Relaxed structures: P21 Te2O5(001) on P21/c HfO2(10-1)

3 cells of Te2O5(001) on 2 of HfO2(10-1), with [100] along [010]; the film is strained by −3.7% and −4.6% in the plane and +0.2% along its normal. The learned potential PET-MAD placed the film on the substrate, for up to three pairs of terminations. DFT then relaxed up to 6 Å on each side of the interface, with the rest of the substrate held and the rest of the film rigid, and the same atoms of each slab alone.

The interface (40 Hf, 170 O and 36 Te atoms), relaxed in r2SCAN+rVV10:
246
Lattice="5.1704 0 0 0 13.4022 0 0 0 57.6" pbc="T T F"
O 4.761 5.865 7.015
O 4.761 12.566 7.015
O 3.947 2.889 7.922
O 3.947 9.59 7.922
Hf 4.998 0.942 7.951
Hf 4.998 7.643 7.951
O 1.231 2.549 8.135
O 1.231 9.25 8.135
Hf 0.091 4.399 8.33
Hf 0.091 11.1 8.33
O 0.968 6.367 8.974
O 0.968 13.069 8.974
O 3.497 0.722 9.181
O 3.497 7.423 9.181
Hf 2.743 2.687 9.621
Hf 2.743 9.388 9.621
O 3.851 4.677 9.825
O 3.851 11.378 9.825
O 1.332 4.205 10.162
O 1.332 10.906 10.162
Hf 2.378 6.146 10.375
Hf 2.378 12.847 10.375
O 1.713 1.393 10.902
O 1.713 8.094 10.902
O 4.292 2.514 11.095
O 4.292 9.215 11.095
Hf 4.954 4.398 11.739
Hf 4.954 11.099 11.739
O 3.93 6.389 11.891
O 3.93 13.091 11.891
O 1.254 5.922 12.16
O 1.254 12.623 12.16
Hf 0.209 1.22 12.267
Hf 0.209 7.921 12.267
O 0.848 3.136 12.931
O 0.848 9.838 12.931
O 3.433 4.235 13.094
O 3.433 10.936 13.094
Hf 2.799 6.173 13.728
Hf 2.799 12.874 13.728
O 3.837 1.446 13.868
O 3.837 8.147 13.868
O 1.334 0.967 14.131
O 1.334 7.668 14.131
Hf 2.371 2.941 14.271
Hf 2.371 9.642 14.271
O 1.737 4.879 14.905
O 1.737 11.58 14.905
O 4.323 5.977 15.068
O 4.323 12.678 15.068
Hf 4.956 1.214 15.703
Hf 4.956 7.915 15.703
O 3.919 3.188 15.843
O 3.919 9.889 15.843
O 1.252 2.709 16.105
O 1.252 9.41 16.105
Hf 0.214 4.683 16.245
Hf 0.214 11.384 16.245
O 0.848 6.621 16.88
O 0.848 13.322 16.88
O 3.433 1.018 17.043
O 3.433 7.72 17.043
Hf 2.799 2.956 17.677
Hf 2.799 9.657 17.677
O 3.837 4.93 17.817
O 3.837 11.631 17.817
O 1.334 4.452 18.08
O 1.334 11.153 18.08
Hf 2.371 6.426 18.22
Hf 2.371 13.127 18.22
O 1.737 1.662 18.854
O 1.737 8.363 18.854
O 4.323 2.761 19.017
O 4.323 9.462 19.017
Hf 4.956 4.698 19.652
Hf 4.956 11.399 19.652
O 3.919 6.673 19.792
O 3.919 13.374 19.792
O 1.252 6.194 20.054
O 1.252 12.895 20.054
Hf 0.214 1.467 20.194
Hf 0.214 8.168 20.194
O 0.848 3.404 20.829
O 0.848 10.105 20.829
O 3.433 4.503 20.991
O 3.433 11.204 20.991
Hf 2.781 6.437 21.634
Hf 2.815 13.134 21.64
O 3.837 1.698 21.753
O 3.816 8.431 21.767
O 1.342 1.226 22.018
O 1.31 7.959 22.066
Hf 2.373 3.208 22.174
Hf 2.363 9.937 22.18
O 1.717 5.153 22.804
O 1.764 11.839 22.839
O 4.246 6.29 23.03
O 4.35 12.926 22.972
Hf 4.98 1.471 23.572
Hf 4.928 8.203 23.608
O 3.922 3.388 23.726
O 3.941 10.16 23.745
O 1.268 2.937 23.992
O 1.276 9.697 24.141
Hf 0.173 4.89 24.184
Hf 0.246 11.695 24.248
O 0.879 0.207 24.772
O 0.809 6.935 24.756
O 3.451 1.253 24.925
O 3.481 8.113 25.154
Hf 2.779 3.209 25.622
O 3.849 5.139 25.561
Hf 2.841 10.107 25.573
O 3.876 11.826 25.685
Hf 2.427 6.452 25.794
O 1.378 4.665 25.863
Hf 2.425 0.068 26.098
O 1.419 11.499 26.096
O 1.799 1.847 26.863
O 4.343 3.155 26.964
O 3.513 9.594 27.524
O 2.403 7.085 27.624
O 3.926 0.136 27.673
Te 4.074 7.883 28.203
Te 5.102 2.404 28.433
Te 4.596 11.951 28.396
O 0.82 3.981 29.273
O 3.503 3.056 29.488
O 0.593 8.338 29.486
O 0.777 12.742 29.537
O 3.258 12.213 29.718
O 3.207 8.035 29.885
O 4.295 5.669 30.411
O 1.718 1.52 30.526
O 1.727 6.094 30.483
O 4.467 10.224 30.506
O 4.314 0.98 30.571
O 1.827 10.402 30.575
Te 0.642 4.682 31.039
Te 0.661 9.059 31.189
Te 0.674 0.147 31.275
Te 3.246 2.4 31.263
Te 3.193 6.873 31.41
Te 3.235 11.304 31.422
O 2.176 3.843 31.8
O 4.779 3.346 31.889
O 4.611 7.917 32.131
O 2.127 12.682 32.08
O 2.012 8.14 32.158
O 4.683 12.342 32.159
O 0.517 5.53 32.781
O 0.537 10.052 32.842
O 0.597 1.131 32.895
O 3.17 1.68 33.001
O 3.116 6.012 33.072
O 3.11 10.509 33.097
Te 4.518 0.676 34.254
Te 4.518 5.143 34.254
Te 4.518 9.611 34.254
O 4.808 2.35 35.092
O 4.808 6.817 35.092
O 4.808 11.285 35.092
O 1.179 0.141 35.189
O 1.179 4.609 35.189
O 1.179 9.076 35.189
Te 1.396 2.946 36.038
Te 1.396 7.414 36.038
Te 1.396 11.881 36.038
O 2.754 3.825 37.277
O 2.754 8.292 37.277
O 2.754 12.759 37.277
O 0.172 3.452 37.428
O 0.172 7.919 37.428
O 0.172 12.387 37.428
O 1.342 1.375 38.161
O 3.931 1.443 38.176
O 1.342 5.843 38.161
O 3.931 5.91 38.176
O 1.342 10.31 38.161
O 3.931 10.378 38.176
Te 2.684 0.239 38.905
Te 2.684 4.707 38.905
Te 2.684 9.174 38.905
Te 0.065 2.47 39.067
Te 0.065 6.937 39.067
Te 0.065 11.404 39.067
O 1.405 3.603 39.826
O 3.999 3.679 39.791
O 1.405 8.071 39.826
O 3.999 8.147 39.791
O 1.405 12.538 39.826
O 3.999 12.614 39.791
O 2.607 1.242 40.54
O 2.607 5.709 40.54
O 2.607 10.176 40.54
O 5.148 1.536 40.681
O 5.148 6.003 40.681
O 5.148 10.47 40.681
Te 1.339 0.676 41.9
Te 1.339 5.143 41.9
Te 1.339 9.611 41.9
O 1.629 2.35 42.738
O 1.629 6.817 42.738
O 1.629 11.285 42.738
O 3.17 0.141 42.836
O 3.17 4.609 42.836
O 3.17 9.076 42.836
Te 3.388 2.946 43.684
Te 3.388 7.414 43.684
Te 3.388 11.881 43.684
O 4.745 3.825 44.923
O 4.745 8.292 44.923
O 4.745 12.759 44.923
O 2.151 3.465 45.078
O 2.151 7.932 45.078
O 2.151 12.399 45.078
O 0.778 1.433 45.841
O 3.357 1.38 45.83
O 3.357 5.848 45.83
O 0.778 5.9 45.841
O 3.357 10.315 45.83
O 0.778 10.368 45.841
Te 4.687 0.224 46.579
Te 4.687 4.691 46.579
Te 4.687 9.159 46.579
Te 2.079 2.483 46.734
Te 2.079 6.951 46.734
Te 2.079 11.418 46.734
O 3.407 3.614 47.511
O 0.835 3.672 47.489
O 0.835 8.139 47.489
O 3.407 8.082 47.511
O 3.407 12.549 47.511
O 0.835 12.607 47.489
O 4.693 1.246 48.211
O 4.693 5.714 48.211
O 4.693 10.181 48.211
O 2.022 1.586 48.417
O 2.022 6.054 48.417
O 2.022 10.521 48.417
Te 3.434 1.074 49.673
Te 3.434 5.542 49.673
Te 3.434 10.009 49.673
O 3.913 2.611 50.475
O 3.913 7.079 50.475
O 3.913 11.546 50.475

The strained slab of P21 Te2O5(001) alone (90 O and 36 Te atoms), relaxed in r2SCAN+rVV10:
126
Lattice="5.1704 0 0 0 13.4022 0 0 0 38.4" pbc="T T F"
O 3.895 0.378 7.771
O 3.896 4.846 7.77
O 3.896 9.313 7.77
Te 4.345 3.275 8.498
Te 4.345 7.742 8.497
Te 4.343 12.209 8.498
O 0.581 3.723 9.773
O 0.582 8.19 9.772
O 0.58 12.658 9.773
O 3.097 3.383 9.96
O 3.096 7.847 9.958
O 3.095 12.316 9.959
O 1.834 1.304 10.702
O 4.418 1.318 10.68
O 1.835 5.773 10.701
O 4.416 5.786 10.68
O 1.835 10.239 10.7
O 4.417 10.252 10.68
Te 0.55 0.161 11.432
Te 0.551 4.63 11.431
Te 0.551 9.096 11.43
Te 3.114 2.373 11.587
Te 3.114 6.841 11.588
Te 3.113 11.307 11.588
O 1.815 3.536 12.307
O 4.413 3.564 12.321
O 1.813 8.002 12.309
O 4.415 8.029 12.323
O 1.814 12.47 12.309
O 4.413 12.495 12.323
O 0.498 1.147 13.071
O 0.497 5.615 13.071
O 0.498 10.08 13.071
O 3.073 1.515 13.248
O 3.073 5.982 13.248
O 3.073 10.45 13.248
Te 4.458 0.686 14.483
Te 4.458 5.153 14.483
Te 4.458 9.621 14.483
O 4.748 2.36 15.321
O 4.748 6.827 15.321
O 4.748 11.294 15.321
O 1.119 0.151 15.419
O 1.119 4.619 15.419
O 1.119 9.086 15.419
Te 1.336 2.956 16.267
Te 1.336 7.423 16.267
Te 1.336 11.891 16.267
O 2.694 3.834 17.507
O 2.694 8.302 17.507
O 2.694 12.769 17.507
O 0.113 3.462 17.657
O 0.113 7.929 17.657
O 0.113 12.397 17.657
O 1.282 1.385 18.39
O 3.871 1.453 18.405
O 1.282 5.852 18.39
O 3.871 5.92 18.405
O 1.282 10.32 18.39
O 3.871 10.387 18.405
Te 2.624 0.249 19.134
Te 2.624 4.716 19.134
Te 2.624 9.184 19.134
Te 0.005 2.479 19.296
Te 0.005 6.947 19.296
Te 0.005 11.414 19.296
O 3.939 3.689 20.02
O 3.939 8.157 20.02
O 3.939 12.624 20.02
O 1.346 3.613 20.055
O 1.346 8.081 20.055
O 1.346 12.548 20.055
O 2.547 1.251 20.77
O 2.547 5.719 20.77
O 2.547 10.186 20.77
O 5.088 1.545 20.91
O 5.088 6.013 20.91
O 5.088 10.48 20.91
Te 1.28 0.686 22.13
Te 1.28 5.153 22.13
Te 1.28 9.621 22.13
O 1.569 2.36 22.967
O 1.569 6.827 22.967
O 1.569 11.294 22.967
O 3.11 0.151 23.065
O 3.11 4.619 23.065
O 3.11 9.086 23.065
Te 3.328 2.956 23.913
Te 3.328 7.423 23.913
Te 3.328 11.891 23.913
O 4.686 3.834 25.153
O 4.686 8.302 25.153
O 4.686 12.769 25.153
O 2.091 3.474 25.308
O 2.091 7.942 25.308
O 2.091 12.409 25.308
O 0.719 1.443 26.07
O 3.297 1.39 26.059
O 0.719 5.91 26.07
O 3.297 5.857 26.059
O 3.297 10.325 26.059
O 0.719 10.377 26.07
Te 4.628 0.234 26.808
Te 4.628 4.701 26.808
Te 4.628 9.169 26.808
Te 2.019 2.493 26.964
Te 2.019 6.96 26.964
Te 2.019 11.428 26.964
O 3.348 3.624 27.74
O 0.775 3.682 27.718
O 0.775 8.149 27.718
O 3.348 8.091 27.74
O 0.775 12.617 27.718
O 3.348 12.559 27.74
O 4.633 1.256 28.44
O 4.633 5.724 28.44
O 4.633 10.191 28.44
O 1.963 1.596 28.646
O 1.963 6.064 28.646
O 1.963 10.531 28.646
Te 3.375 1.084 29.902
Te 3.375 5.551 29.902
Te 3.375 10.019 29.902
O 3.853 2.621 30.704
O 3.853 7.089 30.704
O 3.853 11.556 30.704
